Relaxed crystal structures

Ga7Al8GeSb16 (P1), relaxed in HSEsol:
{"group": "P1", "cell": {"a": 9.675, "b": 9.673, "c": 11.451, "alpha": 104.71, "beta": 115.02, "gamma": 72.53}, "sites": [["Ge", "1a", 0.2493, 0.7497, 0.7496], ["Ga", "1a", -0.0014, 0.0016, 0.0001], ["Ga", "1a", 0.75, 0.2491, 0.2502], ["Ga", "1a", 0.5, 0.5004, 0.4984], ["Ga", "1a", 0.874, 0.1269, 0.6258], ["Ga", "1a", 0.6257, 0.3745, 0.8767], ["Ga", "1a", 0.3772, 0.6238, 0.1262], ["Ga", "1a", 0.126, 0.8751, 0.3735], ["Al", "1a", 0.3108, 0.1885, 0.9381], ["Al", "1a", 0.0623, 0.4371, 0.1874], ["Al", "1a", 0.8117, 0.6861, 0.4371], ["Al", "1a", 0.5623, 0.9376, 0.6863], ["Al", "1a", 0.9361, 0.5618, 0.8118], ["Al", "1a", 0.6887, 0.8112, 0.0639], ["Al", "1a", 0.4377, 0.0629, 0.313], ["Al", "1a", 0.1858, 0.3123, 0.5618], ["Sb", "1a", 0.4564, 0.9244, 0.8614], ["Sb", "1a", 0.5162, 0.3586, 0.0474], ["Sb", "1a", 0.2025, 0.1712, 0.1096], ["Sb", "1a", 0.2656, 0.6096, 0.2965], ["Sb", "1a", 0.9521, 0.421, 0.3585], ["Sb", "1a", 0.0114, 0.8624, 0.5426], ["Sb", "1a", 0.7024, 0.6716, 0.6091], ["Sb", "1a", 0.7655, 0.11, 0.797], ["Sb", "1a", 0.0776, 0.2967, 0.7341], ["Sb", "1a", 0.1392, 0.7347, 0.9259], ["Sb", "1a", 0.8278, 0.546, 0.9841], ["Sb", "1a", 0.8907, 0.9846, 0.1717], ["Sb", "1a", 0.5777, 0.7969, 0.2348], ["Sb", "1a", 0.6414, 0.235, 0.4223], ["Sb", "1a", 0.3275, 0.0471, 0.4842], ["Sb", "1a", 0.3944, 0.4797, 0.6705]]}

AgGa7Al8Sb16 (P1), relaxed in HSEsol:
{"group": "P1", "cell": {"a": 9.676, "b": 9.683, "c": 11.395, "alpha": 104.72, "beta": 114.96, "gamma": 72.19}, "sites": [["Ag", "1a", 0.2527, 0.7523, 0.7517], ["Ga", "1a", 0.0024, -0.0011, 0.0006], ["Ga", "1a", 0.7502, 0.2513, 0.25], ["Ga", "1a", 0.4997, 0.5011, 0.5022], ["Ga", "1a", 0.8782, 0.1257, 0.6248], ["Ga", "1a", 0.6235, 0.3747, 0.8739], ["Ga", "1a", 0.3722, 0.6282, 0.1244], ["Ga", "1a", 0.126, 0.8743, 0.3774], ["Al", "1a", 0.3167, 0.187, 0.9385], ["Al", "1a", 0.0612, 0.4363, 0.1866], ["Al", "1a", 0.8095, 0.6889, 0.436], ["Al", "1a", 0.5659, 0.9392, 0.6913], ["Al", "1a", 0.9358, 0.5613, 0.8132], ["Al", "1a", 0.6879, 0.8148, 0.0623], ["Al", "1a", 0.4372, 0.0632, 0.3136], ["Al", "1a", 0.1887, 0.3099, 0.5618], ["Sb", "1a", 0.4567, 0.9244, 0.861], ["Sb", "1a", 0.5153, 0.3632, 0.0482], ["Sb", "1a", 0.2031, 0.1704, 0.1084], ["Sb", "1a", 0.2648, 0.6087, 0.2975], ["Sb", "1a", 0.9518, 0.4217, 0.3594], ["Sb", "1a", 0.0121, 0.859, 0.545], ["Sb", "1a", 0.7014, 0.6714, 0.6091], ["Sb", "1a", 0.77, 0.11, 0.7969], ["Sb", "1a", 0.0796, 0.296, 0.7348], ["Sb", "1a", 0.1368, 0.7328, 0.9212], ["Sb", "1a", 0.8243, 0.5458, 0.984], ["Sb", "1a", 0.8927, 0.9851, 0.1741], ["Sb", "1a", 0.5743, 0.7975, 0.2318], ["Sb", "1a", 0.6414, 0.2351, 0.4224], ["Sb", "1a", 0.3288, 0.043, 0.4851], ["Sb", "1a", 0.3897, 0.481, 0.6708]]}

Ga7Al8PbSb16 (P1), relaxed in HSEsol:
{"group": "P1", "cell": {"a": 9.727, "b": 9.728, "c": 11.509, "alpha": 104.71, "beta": 115, "gamma": 72.53}, "sites": [["Pb", "1a", 0.2504, 0.7504, 0.7503], ["Ga", "1a", -0.0017, 0.0022, 0.0015], ["Ga", "1a", 0.7504, 0.2503, 0.2505], ["Ga", "1a", 0.5016, 0.4995, 0.498], ["Ga", "1a", 0.8723, 0.1323, 0.6233], ["Ga", "1a", 0.629, 0.3686, 0.8789], ["Ga", "1a", 0.3765, 0.6241, 0.1304], ["Ga", "1a", 0.1257, 0.8751, 0.3701], ["Al", "1a", 0.3118, 0.1931, 0.9405], ["Al", "1a", 0.0616, 0.4361, 0.187], ["Al", "1a", 0.8069, 0.6866, 0.4338], ["Al", "1a", 0.5673, 0.9397, 0.6863], ["Al", "1a", 0.9324, 0.5594, 0.8124], ["Al", "1a", 0.6931, 0.8121, 0.0672], ["Al", "1a", 0.4376, 0.0638, 0.3133], ["Al", "1a", 0.1864, 0.3079, 0.5597], ["Sb", "1a", 0.4732, 0.9387, 0.8702], ["Sb", "1a", 0.5161, 0.3619, 0.0497], ["Sb", "1a", 0.2026, 0.1707, 0.1096], ["Sb", "1a", 0.2651, 0.6082, 0.299], ["Sb", "1a", 0.9523, 0.4218, 0.3591], ["Sb", "1a", -0.0054, 0.8708, 0.5279], ["Sb", "1a", 0.7025, 0.6716, 0.6091], ["Sb", "1a", 0.7717, 0.1088, 0.7965], ["Sb", "1a", 0.0793, 0.2975, 0.7342], ["Sb", "1a", 0.1311, 0.7319, 0.9379], ["Sb", "1a", 0.825, 0.5444, 0.9846], ["Sb", "1a", 0.8916, 0.9875, 0.1726], ["Sb", "1a", 0.574, 0.7978, 0.2328], ["Sb", "1a", 0.6401, 0.2372, 0.4202], ["Sb", "1a", 0.3285, 0.0438, 0.4837], ["Sb", "1a", 0.4054, 0.4599, 0.6665]]}

Ga7Al8Sb17 (P1), no spin, relaxed in HSEsol:
{"group": "P1", "cell": {"a": 9.737, "b": 9.721, "c": 11.486, "alpha": 104.74, "beta": 114.9, "gamma": 72.3}, "sites": [["Sb", "1a", 0.2504, 0.7504, 0.7503], ["Ga", "1a", -0.0024, -0.002, -0.0002], ["Ga", "1a", 0.7493, 0.2458, 0.2494], ["Ga", "1a", 0.4987, 0.4971, 0.4967], ["Ga", "1a", 0.8725, 0.1272, 0.6224], ["Ga", "1a", 0.6263, 0.3657, 0.878], ["Ga", "1a", 0.375, 0.6215, 0.1278], ["Ga", "1a", 0.1271, 0.8711, 0.3704], ["Al", "1a", 0.312, 0.1892, 0.9397], ["Al", "1a", 0.0605, 0.4317, 0.1847], ["Al", "1a", 0.8044, 0.6811, 0.4314], ["Al", "1a", 0.568, 0.9367, 0.6855], ["Al", "1a", 0.9296, 0.5535, 0.8094], ["Al", "1a", 0.6947, 0.8085, 0.0674], ["Al", "1a", 0.4372, 0.0605, 0.3128], ["Al", "1a", 0.1839, 0.3046, 0.5582], ["Sb", "1a", 0.4797, 0.9384, 0.8723], ["Sb", "1a", 0.5144, 0.3583, 0.0493], ["Sb", "1a", 0.2023, 0.1657, 0.1082], ["Sb", "1a", 0.2635, 0.604, 0.2962], ["Sb", "1a", 0.9508, 0.4169, 0.3566], ["Sb", "1a", -0.0081, 0.864, 0.525], ["Sb", "1a", 0.7001, 0.6674, 0.6072], ["Sb", "1a", 0.7706, 0.1058, 0.7953], ["Sb", "1a", 0.0788, 0.2918, 0.7329], ["Sb", "1a", 0.1278, 0.7255, 0.9341], ["Sb", "1a", 0.8229, 0.5399, 0.9827], ["Sb", "1a", 0.8933, 0.9828, 0.1728], ["Sb", "1a", 0.5724, 0.7942, 0.2309], ["Sb", "1a", 0.6392, 0.2336, 0.4202], ["Sb", "1a", 0.3284, 0.0402, 0.4835], ["Sb", "1a", 0.4009, 0.4581, 0.6656]]}

CdGa7Al8Sb16 (P1), relaxed in PBEsol:
{"group": "P1", "cell": {"a": 9.737, "b": 9.723, "c": 11.497, "alpha": 104.66, "beta": 114.96, "gamma": 72.57}, "sites": [["Cd", "1a", 0.2515, 0.7507, 0.7509], ["Ga", "1a", 0.0006, -0.0025, 0.0008], ["Ga", "1a", 0.7501, 0.2507, 0.2498], ["Ga", "1a", 0.5007, 0.4984, 0.5012], ["Ga", "1a", 0.8753, 0.1266, 0.6221], ["Ga", "1a", 0.6257, 0.37, 0.8744], ["Ga", "1a", 0.3716, 0.6259, 0.1266], ["Ga", "1a", 0.1236, 0.8745, 0.3739], ["Al", "1a", 0.3144, 0.1882, 0.9385], ["Al", "1a", 0.0612, 0.4358, 0.1869], ["Al", "1a", 0.8088, 0.689, 0.4351], ["Al", "1a", 0.5662, 0.9383, 0.689], ["Al", "1a", 0.9352, 0.5609, 0.8138], ["Al", "1a", 0.6888, 0.8137, 0.0633], ["Al", "1a", 0.4369, 0.0624, 0.3126], ["Al", "1a", 0.1897, 0.3088, 0.5615], ["Sb", "1a", 0.4613, 0.9282, 0.8633], ["Sb", "1a", 0.5154, 0.3626, 0.0486], ["Sb", "1a", 0.2022, 0.1701, 0.1084], ["Sb", "1a", 0.2656, 0.6082, 0.2996], ["Sb", "1a", 0.9526, 0.4218, 0.3602], ["Sb", "1a", 0.0082, 0.8629, 0.5405], ["Sb", "1a", 0.7024, 0.6705, 0.6091], ["Sb", "1a", 0.7719, 0.1082, 0.7967], ["Sb", "1a", 0.079, 0.2965, 0.7341], ["Sb", "1a", 0.1366, 0.7324, 0.9271], ["Sb", "1a", 0.8243, 0.5447, 0.9844], ["Sb", "1a", 0.8919, 0.9866, 0.1732], ["Sb", "1a", 0.5738, 0.7964, 0.2318], ["Sb", "1a", 0.6401, 0.2361, 0.4205], ["Sb", "1a", 0.3285, 0.0425, 0.484], ["Sb", "1a", 0.3962, 0.4751, 0.6709]]}

AgGa7Al8Sb16 (P1), relaxed in PBEsol:
{"group": "P1", "cell": {"a": 9.708, "b": 9.709, "c": 11.479, "alpha": 104.75, "beta": 114.93, "gamma": 72.44}, "sites": [["Ag", "1a", 0.2519, 0.7516, 0.7508], ["Ga", "1a", 0.002, -0.0027, -0.0002], ["Ga", "1a", 0.75, 0.2513, 0.2496], ["Ga", "1a", 0.4998, 0.5003, 0.5023], ["Ga", "1a", 0.8774, 0.125, 0.623], ["Ga", "1a", 0.6239, 0.3733, 0.873], ["Ga", "1a", 0.3711, 0.6274, 0.1248], ["Ga", "1a", 0.1237, 0.8751, 0.3755], ["Al", "1a", 0.3158, 0.1867, 0.9377], ["Al", "1a", 0.0617, 0.4365, 0.1867], ["Al", "1a", 0.8108, 0.6899, 0.4362], ["Al", "1a", 0.5654, 0.9386, 0.6899], ["Al", "1a", 0.9369, 0.5623, 0.8136], ["Al", "1a", 0.6872, 0.8143, 0.0617], ["Al", "1a", 0.4371, 0.063, 0.3127], ["Al", "1a", 0.1897, 0.3105, 0.562], ["Sb", "1a", 0.4562, 0.9236, 0.8601], ["Sb", "1a", 0.5161, 0.363, 0.048], ["Sb", "1a", 0.2031, 0.1704, 0.1081], ["Sb", "1a", 0.2659, 0.6092, 0.2989], ["Sb", "1a", 0.9529, 0.4222, 0.36], ["Sb", "1a", 0.0159, 0.8593, 0.5465], ["Sb", "1a", 0.7029, 0.6712, 0.6091], ["Sb", "1a", 0.7711, 0.1092, 0.7966], ["Sb", "1a", 0.0797, 0.2966, 0.7346], ["Sb", "1a", 0.1405, 0.733, 0.9213], ["Sb", "1a", 0.8255, 0.5456, 0.9841], ["Sb", "1a", 0.8921, 0.9859, 0.1728], ["Sb", "1a", 0.5752, 0.7968, 0.2321], ["Sb", "1a", 0.6415, 0.2356, 0.4218], ["Sb", "1a", 0.329, 0.0435, 0.4845], ["Sb", "1a", 0.3912, 0.4832, 0.6724]]}

NiGa7Al8Sb16 (P1), relaxed in PBEsol:
{"group": "P1", "cell": {"a": 9.641, "b": 9.664, "c": 11.424, "alpha": 104.7, "beta": 114.99, "gamma": 72.56}, "sites": [["Ni", "1a", 0.2507, 0.7492, 0.7499], ["Ga", "1a", 0.0027, -0.0045, -0.0018], ["Ga", "1a", 0.7498, 0.2503, 0.2495], ["Ga", "1a", 0.498, 0.5002, 0.5035], ["Ga", "1a", 0.8781, 0.1193, 0.6246], ["Ga", "1a", 0.6209, 0.378, 0.8703], ["Ga", "1a", 0.3716, 0.6272, 0.1215], ["Ga", "1a", 0.1221, 0.8746, 0.3783], ["Al", "1a", 0.3149, 0.1832, 0.9359], ["Al", "1a", 0.0621, 0.4377, 0.1873], ["Al", "1a", 0.8163, 0.6896, 0.4404], ["Al", "1a", 0.5597, 0.9363, 0.69], ["Al", "1a", 0.9412, 0.5647, 0.8136], ["Al", "1a", 0.6818, 0.8134, 0.0579], ["Al", "1a", 0.437, 0.0618, 0.3122], ["Al", "1a", 0.1901, 0.3136, 0.5643], ["Sb", "1a", 0.4378, 0.9109, 0.8517], ["Sb", "1a", 0.5163, 0.3608, 0.046], ["Sb", "1a", 0.2024, 0.1709, 0.108], ["Sb", "1a", 0.2665, 0.611, 0.2976], ["Sb", "1a", 0.9532, 0.4219, 0.3603], ["Sb", "1a", 0.034, 0.8518, 0.5627], ["Sb", "1a", 0.7027, 0.6714, 0.6098], ["Sb", "1a", 0.7654, 0.1097, 0.7972], ["Sb", "1a", 0.0778, 0.296, 0.7346], ["Sb", "1a", 0.1502, 0.7358, 0.9095], ["Sb", "1a", 0.8275, 0.5473, 0.9832], ["Sb", "1a", 0.8905, 0.9833, 0.1714], ["Sb", "1a", 0.5791, 0.7959, 0.2345], ["Sb", "1a", 0.6424, 0.2343, 0.4239], ["Sb", "1a", 0.3272, 0.0459, 0.4847], ["Sb", "1a", 0.3795, 0.5033, 0.6774]]}

PdGa7Al8Sb16 (P1), relaxed in PBEsol:
{"group": "P1", "cell": {"a": 9.635, "b": 9.739, "c": 11.468, "alpha": 104.94, "beta": 115.01, "gamma": 72.51}, "sites": [["Pd", "1a", 0.2506, 0.7486, 0.7494], ["Ga", "1a", 0.0031, -0.0044, -0.0024], ["Ga", "1a", 0.7501, 0.2501, 0.2499], ["Ga", "1a", 0.4981, 0.5014, 0.5047], ["Ga", "1a", 0.876, 0.1235, 0.6235], ["Ga", "1a", 0.6243, 0.3737, 0.8729], ["Ga", "1a", 0.3754, 0.6266, 0.1276], ["Ga", "1a", 0.1212, 0.8748, 0.3735], ["Al", "1a", 0.3133, 0.1889, 0.9379], ["Al", "1a", 0.0613, 0.4371, 0.1874], ["Al", "1a", 0.8171, 0.6893, 0.4414], ["Al", "1a", 0.5603, 0.9373, 0.6886], ["Al", "1a", 0.9399, 0.5637, 0.8138], ["Al", "1a", 0.6816, 0.8123, 0.0585], ["Al", "1a", 0.4374, 0.0629, 0.3123], ["Al", "1a", 0.1887, 0.3095, 0.5624], ["Sb", "1a", 0.4435, 0.9217, 0.856], ["Sb", "1a", 0.5176, 0.3625, 0.0483], ["Sb", "1a", 0.2021, 0.1713, 0.1086], ["Sb", "1a", 0.266, 0.6099, 0.2996], ["Sb", "1a", 0.9531, 0.422, 0.3607], ["Sb", "1a", 0.0264, 0.8597, 0.554], ["Sb", "1a", 0.7031, 0.6721, 0.6108], ["Sb", "1a", 0.7678, 0.1082, 0.7965], ["Sb", "1a", 0.0775, 0.297, 0.7346], ["Sb", "1a", 0.1502, 0.7326, 0.9191], ["Sb", "1a", 0.8268, 0.5467, 0.9837], ["Sb", "1a", 0.8886, 0.9841, 0.1692], ["Sb", "1a", 0.5802, 0.797, 0.2363], ["Sb", "1a", 0.641, 0.2365, 0.4233], ["Sb", "1a", 0.3271, 0.0439, 0.4829], ["Sb", "1a", 0.3854, 0.4896, 0.6766]]}

ZnGa7Al8Sb16 (P1), relaxed in HSEsol:
{"group": "P1", "cell": {"a": 9.654, "b": 9.652, "c": 11.415, "alpha": 104.83, "beta": 115.1, "gamma": 72.41}, "sites": [["Zn", "1a", 0.2513, 0.751, 0.7512], ["Ga", "1a", 0.0014, -0.0027, 0], ["Ga", "1a", 0.7501, 0.2511, 0.2501], ["Ga", "1a", 0.5, 0.4997, 0.5026], ["Ga", "1a", 0.8768, 0.1239, 0.6237], ["Ga", "1a", 0.6236, 0.3744, 0.8732], ["Ga", "1a", 0.3714, 0.627, 0.1244], ["Ga", "1a", 0.1232, 0.8754, 0.3763], ["Al", "1a", 0.3145, 0.186, 0.9372], ["Al", "1a", 0.0618, 0.4373, 0.1874], ["Al", "1a", 0.8122, 0.6901, 0.4377], ["Al", "1a", 0.5634, 0.9381, 0.6898], ["Al", "1a", 0.9381, 0.5637, 0.8144], ["Al", "1a", 0.6855, 0.8145, 0.061], ["Al", "1a", 0.4369, 0.0625, 0.3125], ["Al", "1a", 0.1902, 0.3123, 0.5634], ["Sb", "1a", 0.4514, 0.9206, 0.8577], ["Sb", "1a", 0.5157, 0.3618, 0.0472], ["Sb", "1a", 0.2023, 0.1709, 0.1081], ["Sb", "1a", 0.2665, 0.6098, 0.2984], ["Sb", "1a", 0.9529, 0.4222, 0.36], ["Sb", "1a", 0.0188, 0.8587, 0.5493], ["Sb", "1a", 0.7028, 0.6713, 0.6091], ["Sb", "1a", 0.7687, 0.1097, 0.7968], ["Sb", "1a", 0.0782, 0.2969, 0.7341], ["Sb", "1a", 0.1421, 0.7345, 0.9198], ["Sb", "1a", 0.8259, 0.5463, 0.9839], ["Sb", "1a", 0.8915, 0.9856, 0.1722], ["Sb", "1a", 0.5763, 0.7962, 0.2328], ["Sb", "1a", 0.6412, 0.2356, 0.4218], ["Sb", "1a", 0.3279, 0.0449, 0.4841], ["Sb", "1a", 0.3899, 0.4875, 0.6732]]}

CuGa7Al8Sb16 (P1), relaxed in HSEsol:
{"group": "P1", "cell": {"a": 9.625, "b": 9.644, "c": 11.354, "alpha": 104.65, "beta": 114.93, "gamma": 72.27}, "sites": [["Cu", "1a", 0.2524, 0.7514, 0.7512], ["Ga", "1a", 0.003, -0.0031, -0.0005], ["Ga", "1a", 0.7501, 0.251, 0.2499], ["Ga", "1a", 0.4986, 0.5006, 0.5032], ["Ga", "1a", 0.8788, 0.1214, 0.6249], ["Ga", "1a", 0.6212, 0.3777, 0.8712], ["Ga", "1a", 0.3711, 0.6284, 0.1218], ["Ga", "1a", 0.124, 0.8745, 0.3791], ["Al", "1a", 0.3166, 0.1841, 0.9369], ["Al", "1a", 0.0612, 0.4372, 0.1868], ["Al", "1a", 0.8129, 0.6899, 0.4382], ["Al", "1a", 0.5625, 0.9378, 0.6919], ["Al", "1a", 0.939, 0.5636, 0.8134], ["Al", "1a", 0.6844, 0.8152, 0.0595], ["Al", "1a", 0.4368, 0.0623, 0.3131], ["Al", "1a", 0.1899, 0.3124, 0.5635], ["Sb", "1a", 0.4449, 0.9156, 0.8555], ["Sb", "1a", 0.5154, 0.3619, 0.0466], ["Sb", "1a", 0.2025, 0.1707, 0.1081], ["Sb", "1a", 0.2651, 0.6099, 0.2972], ["Sb", "1a", 0.9518, 0.4218, 0.3598], ["Sb", "1a", 0.0244, 0.8532, 0.5559], ["Sb", "1a", 0.7012, 0.6713, 0.6091], ["Sb", "1a", 0.7669, 0.11, 0.7971], ["Sb", "1a", 0.0781, 0.2956, 0.7345], ["Sb", "1a", 0.1434, 0.7346, 0.9133], ["Sb", "1a", 0.8254, 0.5468, 0.9832], ["Sb", "1a", 0.8918, 0.9841, 0.1731], ["Sb", "1a", 0.5762, 0.7965, 0.2327], ["Sb", "1a", 0.6415, 0.2342, 0.4233], ["Sb", "1a", 0.3276, 0.0444, 0.4852], ["Sb", "1a", 0.3821, 0.4948, 0.6741]]}

Ga7Al8BiSb16 (P1), relaxed in HSEsol:
{"group": "P1", "cell": {"a": 9.737, "b": 9.734, "c": 11.507, "alpha": 104.72, "beta": 114.95, "gamma": 72.46}, "sites": [["Bi", "1a", 0.2518, 0.7525, 0.7515], ["Ga", "1a", -0.0017, 0.0018, 0.0016], ["Ga", "1a", 0.7502, 0.2501, 0.2507], ["Ga", "1a", 0.5006, 0.5, 0.4983], ["Ga", "1a", 0.8721, 0.1329, 0.6228], ["Ga", "1a", 0.6289, 0.3672, 0.8798], ["Ga", "1a", 0.3758, 0.625, 0.1311], ["Ga", "1a", 0.1265, 0.8749, 0.3703], ["Al", "1a", 0.3122, 0.1941, 0.9414], ["Al", "1a", 0.0609, 0.4356, 0.1863], ["Al", "1a", 0.8049, 0.686, 0.4327], ["Al", "1a", 0.5687, 0.9405, 0.6865], ["Al", "1a", 0.9304, 0.5577, 0.8117], ["Al", "1a", 0.6948, 0.8125, 0.0685], ["Al", "1a", 0.4375, 0.0642, 0.3139], ["Al", "1a", 0.1854, 0.307, 0.5591], ["Sb", "1a", 0.481, 0.9446, 0.8743], ["Sb", "1a", 0.5153, 0.363, 0.051], ["Sb", "1a", 0.2027, 0.17, 0.1096], ["Sb", "1a", 0.2644, 0.6076, 0.2992], ["Sb", "1a", 0.9517, 0.4215, 0.3588], ["Sb", "1a", -0.0106, 0.8714, 0.5238], ["Sb", "1a", 0.7014, 0.6714, 0.609], ["Sb", "1a", 0.7731, 0.1085, 0.7965], ["Sb", "1a", 0.0795, 0.2967, 0.7343], ["Sb", "1a", 0.1278, 0.7297, 0.9398], ["Sb", "1a", 0.8233, 0.5437, 0.9844], ["Sb", "1a", 0.8932, 0.9878, 0.1737], ["Sb", "1a", 0.5726, 0.7982, 0.2321], ["Sb", "1a", 0.6393, 0.2381, 0.4204], ["Sb", "1a", 0.3286, 0.043, 0.4841], ["Sb", "1a", 0.4065, 0.4552, 0.666]]}

Ga7Al8SiSb16 (P1), relaxed in HSEsol:
{"group": "P1", "cell": {"a": 9.662, "b": 9.66, "c": 11.431, "alpha": 104.8, "beta": 115.04, "gamma": 72.53}, "sites": [["Si", "1a", 0.2486, 0.7492, 0.7491], ["Ga", "1a", -0.0013, 0.0019, -0.0004], ["Ga", "1a", 0.7501, 0.2483, 0.2501], ["Ga", "1a", 0.4994, 0.501, 0.4981], ["Ga", "1a", 0.8743, 0.1251, 0.6272], ["Ga", "1a", 0.6251, 0.3767, 0.8766], ["Ga", "1a", 0.3787, 0.6231, 0.1247], ["Ga", "1a", 0.127, 0.8749, 0.3746], ["Al", "1a", 0.3103, 0.187, 0.9373], ["Al", "1a", 0.0631, 0.4375, 0.1876], ["Al", "1a", 0.814, 0.6852, 0.4385], ["Al", "1a", 0.5606, 0.9367, 0.6859], ["Al", "1a", 0.9377, 0.5623, 0.8111], ["Al", "1a", 0.6879, 0.8103, 0.0631], ["Al", "1a", 0.4384, 0.0625, 0.313], ["Al", "1a", 0.1852, 0.3142, 0.5625], ["Sb", "1a", 0.4504, 0.9189, 0.8582], ["Sb", "1a", 0.5168, 0.3567, 0.0466], ["Sb", "1a", 0.2031, 0.1713, 0.11], ["Sb", "1a", 0.2661, 0.6102, 0.2952], ["Sb", "1a", 0.9524, 0.4206, 0.358], ["Sb", "1a", 0.018, 0.8592, 0.5482], ["Sb", "1a", 0.7027, 0.6717, 0.6091], ["Sb", "1a", 0.763, 0.1104, 0.7973], ["Sb", "1a", 0.0773, 0.2961, 0.7341], ["Sb", "1a", 0.1426, 0.7356, 0.9214], ["Sb", "1a", 0.8296, 0.5465, 0.9839], ["Sb", "1a", 0.8908, 0.9833, 0.1715], ["Sb", "1a", 0.5799, 0.7965, 0.236], ["Sb", "1a", 0.6423, 0.2342, 0.4232], ["Sb", "1a", 0.3275, 0.0489, 0.4845], ["Sb", "1a", 0.3904, 0.4872, 0.6722]]}
